Relaxed point defects in Ac2LuAlO6 (R-3)

Each is one defect in a periodic cell, named by the atoms that it adds and removes. Nearby atoms may have rearranged, and its site needn't be the most stable one. Unless it was free, the lattice is the bulk crystal's, which may come from another functional.

F in place of one O atom (Ac12Al6FLu6O35, charge +1), relaxed in r2SCAN:
60
Lattice="0 3.3242 9.2545 0 9.9727 0 -8.6366 4.9863 0" pbc="T T T"
Lu -0.003 0.03 0.024
Lu -2.872 4.983 0.013
Ac -5.755 6.665 1.12
Ac -0.006 6.715 1.106
O -2.599 6.85 1.104
O -8.377 6.881 1.119
Ac -2.928 11.643 1.084
O -5.486 11.848 1.073
O -4.596 4.448 1.239
O -1.714 9.425 1.235
O -7.464 9.487 1.244
O -4.408 8.901 1.302
O -7.297 13.892 1.338
O -1.547 3.867 1.362
Al -8.563 8.397 2.242
Al -2.877 8.322 2.313
Al -5.741 13.293 2.306
O -7.148 7.729 3.313
O -1.338 7.728 3.312
O -4.186 12.702 3.283
F -1.18 2.158 3.388
O -4.054 7.225 3.384
O -6.919 12.181 3.385
O -6.017 4.768 3.546
Ac -2.901 4.988 3.489
O -3.139 9.792 3.523
Ac -5.739 9.944 3.485
Ac -8.578 14.841 3.511
O -0.314 4.714 3.558
Lu -0.001 6.602 4.611
Lu -5.766 6.656 4.619
Lu -2.954 11.609 4.684
O -5.481 8.504 5.738
O -8.363 13.471 5.717
O -2.57 13.493 5.689
Ac -8.623 8.335 5.834
Ac -2.885 8.319 5.776
Ac -5.787 13.333 5.781
O -4.403 5.564 5.924
O -1.711 6.109 5.869
O -7.295 10.537 5.945
O -1.508 10.561 5.906
O -4.61 11.088 5.876
O -7.47 16.057 5.851
Al -2.874 4.987 6.923
Al 0.001 9.979 6.932
Al -5.762 9.972 6.951
O -1.343 4.414 7.935
O -7.107 14.388 7.928
O -6.93 8.864 8.023
O -1.166 8.878 8.015
O -4.23 9.404 7.959
O -4.03 13.846 8.005
O -3.155 6.456 8.15
Ac -5.743 6.643 8.103
O -0.267 11.464 8.146
Ac -8.635 11.621 8.079
Ac -2.858 11.611 8.144
O -6.053 11.442 8.158
Lu -5.758 13.304 9.237

F in place of one O atom (Ac12Al6FLu6O35, charge -1), relaxed in r2SCAN:
60
Lattice="0 3.3242 9.2545 0 9.9727 0 -8.6366 4.9863 0" pbc="T T T"
Lu -8.632 5.021 0.011
Lu -2.858 4.994 0
O -2.588 6.926 1
O -8.361 6.954 1.012
O -5.473 11.916 0.978
Ac -5.744 6.634 1.124
Ac -2.926 11.612 1.064
Ac -8.624 11.68 1.119
O -4.199 9.119 1.205
O -7.098 14.087 1.228
O -1.347 4.072 1.258
O -4.412 4.439 1.431
O -1.526 9.429 1.446
O -7.273 9.471 1.45
Al -8.537 8.4 2.248
Al -2.868 8.33 2.308
Al -5.736 13.303 2.299
F -1.348 2.171 3.16
O -4.225 7.244 3.17
O -7.085 12.212 3.182
O -7.345 7.522 3.392
O -1.527 7.539 3.397
O -4.379 12.51 3.367
Ac -2.899 5.036 3.479
Ac -5.723 9.999 3.474
Ac -8.589 14.879 3.49
O -0.309 4.668 3.627
O -3.134 9.73 3.617
O -6.016 14.692 3.623
Lu -5.768 6.668 4.607
Lu -8.63 11.598 4.607
Lu -2.93 11.619 4.682
O -2.581 3.589 5.599
O -5.474 8.581 5.627
O -8.354 13.539 5.623
O -4.216 5.773 5.827
Ac -8.626 8.309 5.814
Ac -2.868 8.286 5.772
O -1.31 10.771 5.807
Ac -5.771 13.311 5.776
O -7.096 10.748 5.85
O -1.537 6.082 6.052
O -4.426 11.086 6.071
O -7.285 16.051 6.056
Al -2.874 4.993 6.917
Al -5.753 9.977 6.941
Al -8.63 14.97 6.927
O -7.082 8.887 7.826
O -1.331 8.896 7.803
O -4.201 13.879 7.808
O -1.533 4.216 8.017
O -4.404 9.209 8.03
O -7.294 14.19 8.015
Ac -5.746 6.676 8.088
Ac -8.635 11.654 8.07
Ac -2.862 11.652 8.125
O -3.149 6.402 8.229
O -6.035 11.382 8.247
O -0.27 11.406 8.229
Lu -5.756 13.306 9.232

F in place of one O atom (Ac12Al6FLu6O35, atomic moments summing to 0.5 μB), relaxed in r2SCAN:
60
Lattice="0 3.3242 9.2545 0 9.9727 0 -8.6366 4.9863 0" pbc="T T T"
Lu -0.002 0.028 0.02
Lu -2.869 4.988 0.009
O -5.436 11.874 1.035
Ac -5.735 6.646 1.119
O -8.317 6.908 1.077
O -2.541 6.882 1.059
Ac -2.922 11.616 1.06
Ac -8.616 11.686 1.115
O -1.384 3.96 1.226
O -4.227 9.016 1.17
O -7.129 13.989 1.201
O -4.445 4.438 1.413
O -1.553 9.425 1.433
O -7.301 9.467 1.431
Al -2.876 8.322 2.316
Al -8.549 8.392 2.255
Al -5.744 13.296 2.307
F -1.343 2.16 3.193
O -4.214 7.233 3.198
O -7.072 12.199 3.213
O -1.516 7.625 3.45
O -4.357 12.601 3.41
Ac -2.922 5.016 3.486
O -7.333 7.613 3.451
Ac -5.75 9.974 3.496
Ac -8.604 14.858 3.509
O -0.37 4.697 3.581
O -3.197 9.759 3.573
O -6.068 14.718 3.583
Lu -0.001 6.602 4.614
Lu -5.771 6.659 4.619
Lu -2.939 11.608 4.688
O -2.538 3.543 5.653
O -5.426 8.533 5.694
O -8.312 13.495 5.68
O -4.239 5.67 5.794
Ac -8.614 8.312 5.818
Ac -2.863 8.293 5.772
O -7.124 10.635 5.811
O -1.33 10.673 5.768
Ac -5.766 13.322 5.775
O -1.561 6.084 6.041
O -7.306 16.046 6.046
O -4.454 11.081 6.054
Al -2.876 4.985 6.922
Al -8.635 14.965 6.934
Al -5.76 9.972 6.951
O -1.32 8.888 7.831
O -4.185 13.869 7.838
O -7.069 8.879 7.859
O -1.516 4.307 8.065
Ac -0.018 6.649 8.087
Ac -5.766 6.661 8.104
O -4.389 9.307 8.085
Ac -2.884 11.631 8.146
O -7.281 14.279 8.064
O -3.203 6.432 8.187
O -6.099 11.418 8.194
O -0.325 11.435 8.188
Lu -5.762 13.301 9.238
